Relaxed structures from a DFT study of MoOCl3 (P21/c)

They can include metastable forms and reference structures, such as a clean host or a free molecule. Learned potentials proposed many of the starting structures, and made any amorphous part.

A crystal (MoOCl3, net moment 4 μB), relaxed in rev-vdW-DF2:
{"group": "P2_1/c", "cell": {"a": 5.701, "b": 13.527, "c": 6.056, "beta": 92.36}, "sites": [["Cl", "4e", 0.216, 0.5636, 0.3583], ["Cl", "4e", 0.2307, 0.6836, 0.8841], ["Cl", "4e", 0.3086, 0.1925, 0.9462], ["Mo", "4e", 0.4886, 0.659, 0.1921], ["O", "4e", 0.3176, 0.077, 0.3925]]}
